Relaxed surfaces of BiAg2Cu4O8 (I4/mmm)

Miller indices refer to the conventional cell with roughly a = 6.8 Å, c = 9.1 Å. A slab's termination, or an adsorbate's site, needn't be the most stable one. Unless it was free, the lattice is the bulk crystal's, which may come from another functional.

A (101) slab (4 Ag, 2 Bi, 8 Cu and 16 O atoms, net moment 1.4 μB), relaxed in RPBE with the first 13 atoms held:
30
Lattice="6.8551 0 0 3.2856 6.0163 0 0 0 24.1794" pbc="T T F"
O 3.508 2.081 10.555
Cu 3.711 0.168 10.937
Cu 1.927 3.177 10.937
Ag 5.354 3.177 10.937
O 7.2 4.272 11.318
O 3.915 0.485 12.861
O 2.302 3.204 12.861
O 5.121 3.038 13.1
Ag 2.068 1.227 13.752
Cu 5.496 1.227 13.752
Cu 3.711 4.235 13.752
Bi 7.139 4.235 13.752
O 9.157 5.433 14.405
O 5.588 1.029 7.606
O 3.581 4.411 7.606
O 1.52 0.902 7.749
Bi 3.53 2.094 8.15
Cu 6.983 2.057 8.273
Cu 5.153 5.143 8.273
Ag 8.65 5.132 8.276
O 5.6 3.322 8.806
O 8.385 3.179 9.032
O 6.809 5.835 9.032
O 7.067 1.975 14.619
O 5.12 5.255 14.619
Cu 7.174 2.174 16.564
O 6.92 4.106 16.631
Cu 5.346 5.254 16.564
Ag 8.882 5.27 16.818
O 0.664 0.394 17.129

A (101) slab (4 Ag, 2 Bi, 8 Cu and 16 O atoms, net moment 1.4 μB), relaxed in RPBE with the first 15 atoms held:
30
Lattice="6.8551 0 0 3.2856 6.0163 0 0 0 24.1794" pbc="T T F"
O 0.664 0.394 5.8
Ag 8.882 5.27 6.112
O 6.92 4.106 6.298
Cu 7.174 2.174 6.365
Cu 5.346 5.254 6.365
O 7.067 1.975 8.311
O 5.12 5.255 8.311
O 9.157 5.433 8.525
Ag 2.068 1.227 9.177
Cu 5.496 1.227 9.177
Cu 3.711 4.235 9.177
Bi 7.139 4.235 9.177
O 5.121 3.038 9.829
O 3.915 0.485 10.068
O 2.302 3.204 10.068
O 7.172 4.255 11.522
Cu 3.701 0.146 11.976
Cu 1.903 3.178 11.976
Ag 5.32 3.156 11.978
O 3.469 2.058 12.51
O 8.335 3.171 13.889
O 6.778 5.796 13.889
O 5.56 3.299 14.119
Cu 6.943 2.039 14.634
Cu 5.118 5.116 14.634
Ag 8.611 5.109 14.639
Bi 3.489 2.07 14.808
O 1.474 0.874 15.143
O 5.556 1.002 15.305
O 3.543 4.396 15.305

A (101) slab with O added as an adsorbate (4 Ag, 2 Bi, 8 Cu and 17 O atoms), relaxed in RPBE with the first 15 atoms held:
31
Lattice="6.8551 0 0 3.2856 6.0163 0 0 0 24.1794" pbc="T T F"
O 5.588 1.029 6.356
O 3.581 4.411 6.356
O 1.52 0.902 6.499
Bi 3.53 2.094 6.9
Cu 6.983 2.057 7.023
Cu 5.153 5.143 7.023
Ag 8.65 5.132 7.026
O 5.6 3.322 7.556
O 8.385 3.179 7.782
O 6.809 5.835 7.782
O 3.508 2.081 9.305
Cu 3.711 0.168 9.687
Cu 1.927 3.177 9.687
Ag 5.354 3.177 9.687
O 7.2 4.272 10.068
O 3.864 0.498 11.597
O 2.288 3.152 11.598
O 5.108 3.03 11.807
Cu 5.489 1.216 12.445
Cu 3.698 4.235 12.443
Bi 7.229 4.289 12.445
Ag 2.001 1.189 12.52
O 9.154 5.431 13
O 7.015 1.958 13.372
O 5.082 5.219 13.365
Cu 6.943 1.965 15.305
Cu 5.032 5.17 15.298
O 6.479 3.856 15.402
O 0.587 0.362 16.076
Ag 8.935 5.295 16.324
O 7.144 4.207 16.63

A (101) slab with O added as an adsorbate (4 Ag, 2 Bi, 8 Cu and 17 O atoms), relaxed in RPBE with the first 15 atoms held:
31
Lattice="6.8551 0 0 3.2856 6.0163 0 0 0 24.1794" pbc="T T F"
O 5.588 1.029 6.356
O 3.581 4.411 6.356
O 1.52 0.902 6.499
Bi 3.53 2.094 6.9
Cu 6.983 2.057 7.023
Cu 5.153 5.143 7.023
Ag 8.65 5.132 7.026
O 5.6 3.322 7.556
O 8.385 3.179 7.782
O 6.809 5.835 7.782
O 3.508 2.081 9.305
Cu 3.711 0.168 9.687
Cu 1.927 3.177 9.687
Ag 5.354 3.177 9.687
O 7.2 4.272 10.068
O 3.855 0.488 11.604
O 2.276 3.149 11.604
O 5.102 3.027 11.813
Bi 7.225 4.287 12.433
Ag 1.996 1.184 12.529
Cu 5.484 1.214 12.45
Cu 3.694 4.231 12.45
O 9.149 5.428 13.015
O 7.008 1.945 13.393
O 5.066 5.218 13.393
Cu 6.928 2.105 15.314
Cu 5.168 5.071 15.314
O 6.471 3.839 15.737
O 0.715 0.424 15.966
Ag 8.248 4.893 16.179
O 9.941 5.898 16.906

A (101) slab (4 Ag, 2 Bi, 8 Cu and 16 O atoms), relaxed in RPBE with the first 15 atoms held:
30
Lattice="6.8551 0 0 3.2856 6.0163 0 0 0 24.1794" pbc="T T F"
O 5.588 1.029 6.356
O 3.581 4.411 6.356
O 1.52 0.902 6.499
Bi 3.53 2.094 6.9
Cu 6.983 2.057 7.023
Cu 5.153 5.143 7.023
Ag 8.65 5.132 7.026
O 5.6 3.322 7.556
O 8.385 3.179 7.782
O 6.809 5.835 7.782
O 3.508 2.081 9.305
Cu 3.711 0.168 9.687
Cu 1.927 3.177 9.687
Ag 5.354 3.177 9.687
O 7.2 4.272 10.068
O 3.892 0.474 11.587
O 2.299 3.197 11.59
O 5.094 3.055 11.816
Ag 2.053 1.206 12.411
Cu 5.476 1.224 12.395
Cu 3.704 4.257 12.422
Bi 7.194 4.279 12.629
O 9.176 5.454 13.03
O 7.053 1.958 13.245
O 5.066 5.263 13.343
Cu 7.229 1.232 14.917
O 7.074 4.365 15.006
Cu 5.449 5.168 15.301
Ag 8.904 5.135 15.683
O 3.99 5.936 16.134

A (101) slab with O2H added as an adsorbate (4 Ag, 2 Bi, 8 Cu, 1 H and 18 O atoms, net moment 0.6 μB), relaxed in RPBE with the first 15 atoms held:
33
Lattice="6.8551 0 0 3.2856 6.0163 0 0 0 24.1794" pbc="T T F"
O 5.588 1.029 6.356
O 3.581 4.411 6.356
O 1.52 0.902 6.499
Bi 3.53 2.094 6.9
Cu 6.983 2.057 7.023
Cu 5.153 5.143 7.023
Ag 8.65 5.132 7.026
O 5.6 3.322 7.556
O 8.385 3.179 7.782
O 6.809 5.835 7.782
O 3.508 2.081 9.305
Cu 3.711 0.168 9.687
Cu 1.927 3.177 9.687
Ag 5.354 3.177 9.687
O 7.2 4.272 10.068
O 3.889 0.49 11.594
O 2.312 3.187 11.599
O 5.106 3.048 11.82
Cu 5.487 1.219 12.422
Ag 2.046 1.202 12.478
Cu 3.701 4.244 12.484
Bi 7.174 4.258 12.522
O 9.159 5.444 13.069
O 7.049 1.958 13.272
O 5.117 5.24 13.421
O 7.08 4.121 15.07
Cu 7.235 2.195 15.184
Cu 5.519 5.363 15.315
Ag 8.958 5.323 15.516
O 0.702 0.455 15.807
O 6.262 5.59 17.053
O 2.664 0.802 17.681
H 1.7 0.703 17.85

A (101) slab with O2H added as an adsorbate (4 Ag, 2 Bi, 8 Cu, 1 H and 18 O atoms, net moment 0.9 μB), relaxed in RPBE with the first 15 atoms held:
33
Lattice="6.8551 0 0 3.2856 6.0163 0 0 0 24.1794" pbc="T T F"
O 0.664 0.394 5.8
Ag 8.882 5.27 6.112
O 6.92 4.106 6.298
Cu 7.174 2.174 6.365
Cu 5.346 5.254 6.365
O 7.067 1.975 8.311
O 5.12 5.255 8.311
O 9.157 5.433 8.525
Ag 2.068 1.227 9.177
Cu 5.496 1.227 9.177
Cu 3.711 4.235 9.177
Bi 7.139 4.235 9.177
O 5.121 3.038 9.829
O 3.915 0.485 10.068
O 2.302 3.204 10.068
O 7.167 4.252 11.526
Cu 3.684 0.148 11.988
Cu 1.895 3.162 11.988
Ag 5.313 3.152 11.959
O 3.477 2.063 12.489
O 8.32 3.103 13.893
O 6.711 5.815 13.893
O 5.522 3.276 14.113
Cu 6.904 2.059 14.682
Cu 5.116 5.073 14.681
Ag 8.558 5.078 14.673
Bi 3.586 2.128 14.829
O 5.545 0.994 15.415
O 3.53 4.391 15.415
O 1.345 0.799 15.5
H 0.741 0.438 16.182
O 1.411 0.605 19.182
O 2.398 1.214 19.579

A (101) slab (4 Ag, 2 Bi, 8 Cu and 16 O atoms, net moment 1.3 μB), relaxed in RPBE with the first 15 atoms held:
30
Lattice="6.8551 0 0 3.2856 6.0163 0 0 0 24.1794" pbc="T T F"
O 5.588 1.029 6.356
O 3.581 4.411 6.356
O 1.52 0.902 6.499
Bi 3.53 2.094 6.9
Cu 6.983 2.057 7.023
Cu 5.153 5.143 7.023
Ag 8.65 5.132 7.026
O 5.6 3.322 7.556
O 8.385 3.179 7.782
O 6.809 5.835 7.782
O 3.508 2.081 9.305
Cu 3.711 0.168 9.687
Cu 1.927 3.177 9.687
Ag 5.354 3.177 9.687
O 7.2 4.272 10.068
O 3.884 0.495 11.598
O 2.295 3.173 11.599
O 5.118 3.037 11.814
Cu 5.498 1.22 12.442
Cu 3.705 4.242 12.442
Ag 2.03 1.206 12.471
Bi 7.187 4.265 12.485
O 9.161 5.436 13.047
O 7.051 1.969 13.332
O 5.106 5.247 13.332
Cu 7.164 2.172 15.276
Cu 5.338 5.25 15.276
O 6.916 4.106 15.35
Ag 8.876 5.271 15.555
O 0.655 0.392 15.841
